Relaxed structures from a DFT study of these cases:
- isopropoxodimethylaluminium adsorbed on a full inhibitor layer of butanethiol (bound by BuSH → C4H9S* + ½ H2; 6.1 per nm²) on bare Cu(111)
- the reaction AlMe2(OiPr) → C5H12AlO* + H* (by C-H scission; AlMe2(OiPr) = isopropoxodimethylaluminium) at a full inhibitor layer of butanethiol (bound by BuSH → C4H9S* + ½ H2; 6.1 per nm²) on bare Cu(111)
- the reaction [C4H9S]* + AlMe2(OiPr) → Me* + [C4H9S]AlMe(OiPr) (AlMe2(OiPr) = isopropoxodimethylaluminium) at a full inhibitor layer of butanethiol (bound by BuSH → C4H9S* + ½ H2; 6.1 per nm²) on bare Cu(111)
- the reaction AlMe2(OiPr) → AlMe(OiPr)* + Me* (AlMe2(OiPr) = isopropoxodimethylaluminium) at a full inhibitor layer of butanethiol (bound by BuSH → C4H9S* + ½ H2; 6.1 per nm²) on bare Cu(111)
- isopropoxodimethylaluminium adsorbed on a full inhibitor layer of butanethiol (bound by BuSH → C4H9S* + ½ H2; 6.1 per nm²), less one molecule per cell, on bare Cu(111)
- the reaction [C4H9S]* + AlMe2(OiPr) → Me* + [C4H9S]AlMe(OiPr) (AlMe2(OiPr) = isopropoxodimethylaluminium) at a full inhibitor layer of butanethiol (bound by BuSH → C4H9S* + ½ H2; 6.1 per nm²), less one molecule per cell, on bare Cu(111)
- the reaction AlMe2(OiPr) → AlMe(OiPr)* + Me* (AlMe2(OiPr) = isopropoxodimethylaluminium) at a full inhibitor layer of butanethiol (bound by BuSH → C4H9S* + ½ H2; 6.1 per nm²), less one molecule per cell, on bare Cu(111)
- the reaction AlMe2(OiPr) → C5H12AlO* + H* (by C-H scission; AlMe2(OiPr) = isopropoxodimethylaluminium) at a full inhibitor layer of butanethiol (bound by BuSH → C4H9S* + ½ H2; 6.1 per nm²), less one molecule per cell, on bare Cu(111)

They can include metastable forms and reference structures, such as a clean host or a free molecule. Learned potentials proposed many of the starting structures, and made any amorphous part.

A slab (C29Cu108H66S7), relaxed in r2SCAN+rVV10 with the first 54 atoms held:
210
Lattice="13.0813 0 0 -6.5407 11.3288 0 0 0 30" pbc="T T F"
Cu 2.907 0 6
Cu 7.267 0 6
Cu 11.628 0 6
Cu 0.727 1.259 6
Cu 5.087 1.259 6
Cu 9.448 1.259 6
Cu -1.454 2.518 6
Cu 2.907 2.518 6
Cu 7.267 2.518 6
Cu 0.727 3.776 6
Cu 5.087 3.776 6
Cu 9.448 3.776 6
Cu -1.454 5.035 6
Cu 2.907 5.035 6
Cu 7.267 5.035 6
Cu -3.634 6.294 6
Cu 0.727 6.294 6
Cu 5.087 6.294 6
Cu -1.454 7.553 6
Cu 2.907 7.553 6
Cu 7.267 7.553 6
Cu -3.634 8.811 6
Cu 0.727 8.811 6
Cu 5.087 8.811 6
Cu -5.814 10.07 6
Cu -1.453 10.07 6
Cu 2.907 10.07 6
Cu 1.454 0 8.056
Cu 5.814 0 8.056
Cu 10.174 0 8.056
Cu -0.727 1.259 8.056
Cu 3.634 1.259 8.056
Cu 7.994 1.259 8.056
Cu 1.454 2.518 8.056
Cu 5.814 2.518 8.056
Cu 10.174 2.518 8.056
Cu -0.727 3.776 8.056
Cu 3.634 3.776 8.056
Cu 7.994 3.776 8.056
Cu -2.907 5.035 8.056
Cu 1.454 5.035 8.056
Cu 5.814 5.035 8.056
Cu -0.727 6.294 8.056
Cu 3.634 6.294 8.056
Cu 7.994 6.294 8.056
Cu -2.907 7.553 8.056
Cu 1.454 7.553 8.056
Cu 5.814 7.553 8.056
Cu -5.087 8.811 8.056
Cu -0.727 8.811 8.056
Cu 3.634 8.811 8.056
Cu -2.907 10.07 8.056
Cu 1.454 10.07 8.056
Cu 5.814 10.07 8.056
Cu 6.532 1.247 10.14
Cu 10.894 1.246 10.136
Cu 2.172 1.251 10.128
Cu 0.01 2.525 10.101
Cu 4.37 2.525 10.105
Cu 8.726 2.519 10.111
Cu 2.183 3.757 10.097
Cu 6.532 3.756 10.104
Cu 10.892 3.753 10.092
Cu -0.03 5.023 10.094
Cu 4.337 5.025 10.133
Cu 8.712 5.021 10.111
Cu -2.194 6.311 10.101
Cu 2.169 6.284 10.072
Cu 6.526 6.309 10.112
Cu -0.007 7.515 10.11
Cu 4.366 7.518 10.1
Cu 8.704 7.516 10.113
Cu -2.179 8.807 10.104
Cu 2.146 8.805 10.083
Cu 6.536 8.806 10.099
Cu -4.376 10.074 10.105
Cu -0.006 10.071 10.101
Cu 4.367 10.072 10.099
Cu -2.175 11.309 10.105
Cu 2.177 11.324 10.078
Cu 6.544 11.308 10.119
Cu 0.728 1.262 12.144
Cu 5.091 1.261 12.148
Cu -1.443 2.584 12.126
Cu 2.906 2.585 12.126
Cu -1.481 5.048 12.093
Cu 2.851 5.069 12.142
Cu 7.257 5.061 12.085
Cu 2.889 7.568 12.078
Cu -3.621 8.784 12.07
Cu 0.732 8.765 12.134
Cu 5.04 8.783 12.103
Cu 2.901 10.02 12.092
Cu -3.634 11.237 12.144
Cu 0.749 11.242 12.143
Cu 9.446 1.23 12.152
Cu 7.267 2.589 12.153
Cu 9.458 3.75 12.177
Cu 0.727 3.811 12.155
Cu 5.102 3.783 12.187
Cu -3.627 6.328 12.197
Cu 0.733 6.263 12.168
Cu 5.058 6.33 12.22
Cu -1.428 7.514 12.182
Cu 7.267 7.536 12.2
Cu -1.432 10.083 12.179
Cu 7.272 10.054 12.194
Cu 5.053 11.227 12.181
S 3.499 1.265 13.864
S 7.87 1.252 13.889
S 12.266 1.252 13.874
C 1.456 4.99 13.862
S 9.761 5.019 14.035
S -0.992 8.818 14.03
S 5.044 5.029 14.075
S 7.073 8.795 14.074
H 0.952 4.099 14.267
H 2.467 4.986 14.292
H 0.937 5.854 14.3
H -1.247 4.064 14.823
H -1.176 5.845 14.791
H 1.2 8.075 14.805
H -3.903 9.716 14.845
H 7.134 5.912 14.907
H -3.873 7.945 14.851
H 1.028 9.833 14.897
H 7.09 4.143 14.999
C -1.789 4.983 15.065
C -4.475 8.821 15.108
C 0.525 8.883 15.099
H 0.905 0.21 15.183
H 5.323 2.152 15.153
C 6.515 5.055 15.183
H 5.189 0.387 15.318
H 9.67 0.415 15.259
C 4.629 1.327 15.327
C 9.007 1.278 15.348
H 9.608 2.187 15.253
C 0.288 1.095 15.351
H 0.94 1.971 15.35
C -2.158 5.03 16.536
H 11.983 0.062 16.621
C -0.527 0.998 16.625
C 8.197 1.259 16.629
C 3.828 1.507 16.601
H 7.5 2.105 16.626
H 3.307 2.472 16.569
C 6.065 5.15 16.631
C -4.844 8.817 16.58
C 0.109 8.76 16.553
H 7.575 0.356 16.66
H 3.051 0.737 16.654
H 11.819 1.81 16.652
H -2.677 5.973 16.747
H -0.502 7.858 16.68
H 10.205 4.231 16.758
H 5.338 4.356 16.843
H 5.539 6.099 16.784
H 7.688 7.898 16.815
H -5.536 9.642 16.788
H -0.542 9.603 16.817
H -0.201 5.656 17.191
H 1.942 7.863 17.235
H -2.898 8.15 17.209
H -0.459 3.927 17.262
H -3.105 9.882 17.264
C -0.944 4.892 17.448
H 7.979 5.811 17.371
H 1.907 9.608 17.386
H 7.745 4.084 17.456
C 1.297 8.705 17.508
C -3.615 8.935 17.476
C 7.235 5.042 17.606
H 1.087 0.258 17.846
C 4.704 1.431 17.848
H 0.935 1.999 17.844
H 5.475 2.208 17.798
H 9.698 2.222 17.831
H 5.242 0.474 17.853
H 9.775 0.475 17.864
C 0.353 1.071 17.87
C 9.077 1.319 17.873
C -1.324 5.011 18.918
C 0.845 8.57 18.956
C -3.957 8.842 18.956
C 3.905 1.578 19.135
C 6.794 5.17 19.057
H -1.766 5.989 19.128
H 0.269 7.651 19.097
H 12.072 0.066 19.226
H 7.656 0.41 19.233
H 3.165 0.779 19.228
C -0.448 1.001 19.162
C 8.27 1.311 19.164
H 11.914 1.822 19.219
H 7.6 2.173 19.214
H 3.368 2.53 19.157
H -2.064 4.254 19.192
H 6.325 6.14 19.238
H -4.412 7.876 19.191
H 0.201 9.406 19.244
H -4.671 9.619 19.245
H 6.06 4.399 19.312
H -0.459 4.884 19.572
H 1.69 8.545 19.646
H -3.069 8.956 19.583
H 7.635 5.07 19.746
H 0.201 1.064 20.038
H 8.921 1.34 20.04
H 4.553 1.538 20.013

A molecule (AlC8H19OS), relaxed in r2SCAN+rVV10:
30
AlC8H19OS
C -2.445 2.79 -1.128
C -0.943 2.795 -0.877
C -0.239 1.625 -1.557
C 1.255 1.622 -1.285
S 2.146 0.235 -2.11
H -2.663 2.859 -2.196
H -2.898 1.867 -0.759
H -2.939 3.626 -0.632
H -0.749 2.751 0.2
H -0.51 3.737 -1.23
H -0.668 0.686 -1.192
H -0.416 1.657 -2.636
H 1.448 1.577 -0.214
H 1.721 2.529 -1.675
Al 1.632 -1.395 -0.771
C 2.173 -3.232 -1.075
H 2.78 -3.334 -1.975
H 1.305 -3.888 -1.189
H 2.754 -3.624 -0.236
C -1.414 -1.443 1.52
C 0.09 -1.624 1.63
C 0.628 -1.107 2.952
O 0.714 -0.919 0.571
H -1.934 -1.976 2.318
H -1.778 -1.818 0.561
H -1.663 -0.382 1.589
H 0.324 -2.698 1.55
H 1.709 -1.243 3.008
H 0.412 -0.041 3.046
H 0.17 -1.631 3.793
